Relaxed structures: P-62m NaO(10-10) on C2/m Ga2O3(100)

2 cells of NaO(10-10) on 3 of Ga2O3(100), with [1-210] along [001]; the film is strained by +3.6% and −4.9% in the plane and +0.9% along its normal. The learned potential PET-MAD placed the film on the substrate, for up to three pairs of terminations. DFT then relaxed up to 6 Å on each side of the interface, with the rest of the substrate held and the rest of the film rigid, and the same atoms of each slab alone.

The interface (48 Ga, 48 Na and 120 O atoms), relaxed in r2SCAN+rVV10:
216
Lattice="0 5.807 0 -9.119 0 0 0 0 57.6" pbc="T T F"
O -7.601 1.219 6.943
O -4.562 1.219 6.943
O -1.522 1.219 6.943
O -7.599 4.522 6.961
O -4.56 4.522 6.961
O -1.52 4.522 6.961
Ga -6.081 5.777 7.22
Ga -3.042 5.777 7.22
Ga -0.002 5.777 7.22
Ga -7.6 2.866 7.821
Ga -4.56 2.866 7.821
Ga -1.52 2.866 7.821
O -6.08 2.854 8.883
O -3.04 2.854 8.883
O -0.001 2.854 8.883
O -6.079 5.8 9.111
O -3.04 5.8 9.111
O 0 5.8 9.111
Ga -7.599 5.769 10.125
Ga -4.559 5.769 10.125
Ga -1.52 5.769 10.125
Ga -6.081 2.958 10.831
Ga -3.042 2.958 10.831
Ga -0.002 2.958 10.831
O -7.6 1.573 11.036
O -4.561 1.573 11.036
O -1.521 1.573 11.036
O -7.601 4.153 10.966
O -4.561 4.153 10.966
O -1.522 4.153 10.966
O -6.079 0.141 12.943
O -3.04 0.141 12.943
O 0 0.141 12.943
O -6.079 2.749 12.855
O -3.04 2.749 12.855
O 0 2.749 12.855
Ga -7.599 1.353 13.023
Ga -4.559 1.353 13.023
Ga -1.52 1.353 13.023
Ga -6.079 4.341 13.831
Ga -3.04 4.341 13.831
Ga 0 4.341 13.831
O -7.599 4.299 14.869
O -4.559 4.299 14.869
O -1.52 4.299 14.869
O -7.599 1.485 14.953
O -4.559 1.485 14.953
O -1.52 1.485 14.953
Ga -6.079 1.442 15.992
Ga -3.04 1.442 15.992
Ga 0 1.442 15.992
Ga -7.599 4.431 16.799
Ga -4.559 4.431 16.799
Ga -1.52 4.431 16.799
O -6.079 5.643 16.88
O -3.04 5.643 16.88
O 0 5.643 16.88
O -6.079 3.035 16.968
O -3.04 3.035 16.968
O 0 3.035 16.968
O -7.599 4.206 18.796
O -4.559 4.206 18.796
O -1.52 4.206 18.796
O -7.599 1.599 18.884
O -4.559 1.599 18.884
O -1.52 1.599 18.884
Ga -6.079 2.811 18.964
Ga -3.04 2.811 18.964
Ga 0 2.811 18.964
Ga -7.599 5.799 19.772
Ga -4.559 5.799 19.772
Ga -1.52 5.799 19.772
O -6.079 5.756 20.811
O -3.04 5.756 20.811
O 0 5.756 20.811
O -6.079 2.943 20.894
O -3.04 2.943 20.894
O 0 2.943 20.894
Ga -7.599 2.9 21.933
Ga -4.559 2.9 21.933
Ga -1.52 2.9 21.933
Ga -6.079 0.081 22.741
Ga -3.04 0.081 22.741
Ga 0 0.081 22.741
O -7.599 1.293 22.821
O -4.559 1.293 22.821
O -1.52 1.293 22.821
O -7.599 4.492 22.909
O -4.559 4.492 22.909
O -1.52 4.492 22.909
O -6.093 5.66 24.726
O -3.024 5.66 24.726
O 0.001 3.04 24.845
O -6.093 3.051 24.813
O -3.024 3.051 24.812
O 0 5.679 24.755
Ga -4.559 4.247 24.873
Ga -7.609 4.262 24.894
Ga -1.509 4.262 24.894
Ga -6.115 1.443 25.694
Ga -3.002 1.444 25.695
Ga -9.118 1.452 25.786
O -4.558 1.409 26.668
O -7.585 1.422 26.807
O -1.532 1.422 26.807
O -7.604 4.388 26.82
O -4.558 4.395 26.774
O -1.513 4.388 26.822
Ga -6.067 4.343 27.804
Ga -3.05 4.344 27.806
Ga -9.118 4.415 27.857
Ga -4.559 1.383 28.548
O -6.037 0.101 28.823
O -3.079 0.102 28.826
Ga -7.567 1.484 28.801
Ga -1.548 1.486 28.802
O -9.116 2.786 28.773
O -5.991 2.763 28.771
O -3.126 2.763 28.774
O -9.117 0.129 28.927
O -7.491 1.624 30.804
O -1.613 1.628 30.803
Na -4.548 3.206 30.781
Na -9.108 3.321 30.894
Na -6.721 5.298 30.987
Na -2.375 5.3 30.986
O -6.053 1.553 31.237
O -3.048 1.552 31.244
Na -9.107 0.822 32.559
O -5.304 4.448 32.693
O -3.789 4.45 32.694
O -8.344 4.484 32.681
O -0.748 4.484 32.681
Na -4.548 0.816 32.78
Na -6.831 2.785 32.822
Na -2.263 2.786 32.823
Na -6.826 5.335 34.298
Na -2.263 5.336 34.297
O -7.609 1.609 34.531
O -1.481 1.609 34.53
O -6.067 1.613 34.575
O -3.023 1.613 34.576
Na -4.545 3.442 34.714
Na -9.104 3.451 34.73
Na -9.103 0.544 36.124
Na -4.543 0.544 36.124
O -7.586 4.531 36.31
O -6.059 4.525 36.313
O -3.026 4.531 36.31
O -1.499 4.525 36.313
Na -6.825 2.433 36.515
Na -2.265 2.433 36.515
O -8.347 1.594 38.098
O -5.301 1.6 38.09
O -3.787 1.594 38.098
O -0.741 1.6 38.09
Na -9.102 3.779 38.093
Na -4.542 3.779 38.093
Na -6.822 5.675 38.094
Na -2.262 5.675 38.094
Na -6.823 2.433 39.672
Na -2.263 2.433 39.672
O -7.586 4.53 39.874
O -6.059 4.526 39.879
O -3.027 4.53 39.874
O -1.5 4.526 39.879
Na -9.103 0.544 40.064
Na -4.544 0.544 40.064
Na -9.103 3.448 41.46
Na -4.543 3.448 41.46
O -7.586 1.627 41.646
O -6.059 1.622 41.649
O -3.026 1.627 41.646
O -1.499 1.622 41.649
Na -6.825 5.337 41.851
Na -2.265 5.337 41.851
Na -9.102 0.876 43.429
Na -4.542 0.876 43.429
Na -6.822 2.771 43.43
Na -2.262 2.771 43.43
O -8.347 4.498 43.434
O -5.301 4.503 43.426
O -3.787 4.498 43.434
O -0.741 4.503 43.426
Na -6.823 5.337 45.008
Na -2.263 5.337 45.008
O -7.586 1.627 45.21
O -6.059 1.622 45.215
O -3.027 1.627 45.21
O -1.5 1.622 45.215
Na -9.103 3.448 45.399
Na -4.544 3.448 45.399
Na -9.103 0.548 46.797
Na -4.544 0.548 46.797
O -7.592 4.523 46.966
O -6.054 4.52 46.967
O -3.033 4.523 46.966
O -1.494 4.52 46.967
Na -6.824 2.436 47.194
Na -2.264 2.436 47.194
Na -6.825 5.672 48.723
Na -2.265 5.672 48.723
O -8.346 1.585 48.841
O -5.31 1.59 48.839
O -3.787 1.585 48.841
O -0.751 1.59 48.839
Na -9.106 3.782 48.793
Na -4.547 3.782 48.793
Na -6.828 2.545 50.35
Na -2.268 2.545 50.35
O -7.583 4.569 50.489
O -6.068 4.567 50.495
O -3.023 4.569 50.489
O -1.508 4.567 50.495
Na -9.104 0.305 50.681
Na -4.544 0.305 50.681

The strained slab of P-62m NaO(10-10) alone (48 Na and 48 O atoms), relaxed in r2SCAN+rVV10:
96
Lattice="0 5.807 0 -9.119 0 0 0 0 33.6" pbc="T T F"
Na -9.096 3.197 6.865
Na -4.536 3.197 6.865
O -7.574 1.671 7.071
O -6.058 1.672 7.07
O -3.015 1.671 7.071
O -1.499 1.672 7.07
Na -6.815 5.455 7.193
Na -2.256 5.455 7.193
Na -9.095 0.89 8.73
Na -4.536 0.89 8.73
O -8.336 4.507 8.706
O -5.295 4.507 8.706
O -3.777 4.507 8.706
O -0.735 4.507 8.706
Na -6.816 2.785 8.831
Na -2.256 2.785 8.831
Na -6.814 5.353 10.347
Na -2.255 5.353 10.347
O -7.586 1.634 10.594
O -6.045 1.634 10.593
O -3.027 1.634 10.594
O -1.485 1.634 10.593
Na -9.095 3.468 10.741
Na -4.535 3.468 10.741
Na -9.094 0.563 12.16
Na -4.535 0.563 12.16
O -7.577 4.549 12.347
O -6.05 4.543 12.35
O -3.018 4.549 12.347
O -1.491 4.543 12.35
Na -6.816 2.452 12.552
Na -2.256 2.452 12.552
O -8.338 1.613 14.135
O -5.292 1.618 14.126
O -3.778 1.613 14.135
O -0.732 1.618 14.126
Na -9.093 3.798 14.129
Na -4.534 3.798 14.129
Na -6.813 5.693 14.13
Na -2.253 5.693 14.13
Na -6.814 2.452 15.709
Na -2.254 2.452 15.709
O -7.577 4.548 15.911
O -6.05 4.544 15.915
O -3.018 4.548 15.911
O -1.491 4.544 15.915
Na -9.095 0.563 16.1
Na -4.535 0.563 16.1
Na -9.094 3.466 17.496
Na -4.535 3.466 17.496
O -7.577 1.646 17.683
O -6.05 1.64 17.685
O -3.018 1.646 17.683
O -1.491 1.64 17.685
Na -6.816 5.355 17.888
Na -2.256 5.355 17.888
Na -9.093 0.894 19.465
Na -4.534 0.894 19.465
Na -6.813 2.789 19.466
Na -2.253 2.789 19.466
O -8.338 4.516 19.471
O -5.292 4.522 19.462
O -3.778 4.516 19.471
O -0.732 4.522 19.462
Na -6.814 5.355 21.044
Na -2.254 5.355 21.044
O -7.577 1.645 21.247
O -3.018 1.645 21.247
O -6.05 1.641 21.251
O -1.491 1.641 21.251
Na -9.095 3.466 21.436
Na -4.535 3.466 21.436
Na -9.094 0.566 22.834
Na -4.535 0.566 22.834
O -7.583 4.541 23.003
O -6.045 4.538 23.004
O -3.024 4.541 23.003
O -1.485 4.538 23.004
Na -6.815 2.454 23.231
Na -2.256 2.454 23.231
Na -9.097 3.801 24.829
Na -4.538 3.801 24.829
Na -6.816 5.69 24.759
Na -2.256 5.69 24.759
O -8.337 1.603 24.878
O -5.301 1.608 24.876
O -3.778 1.603 24.878
O -0.742 1.608 24.876
Na -6.819 2.563 26.386
Na -2.259 2.563 26.386
O -7.574 4.587 26.525
O -6.059 4.586 26.532
O -3.015 4.587 26.525
O -1.5 4.586 26.532
Na -9.095 0.324 26.718
Na -4.535 0.324 26.718
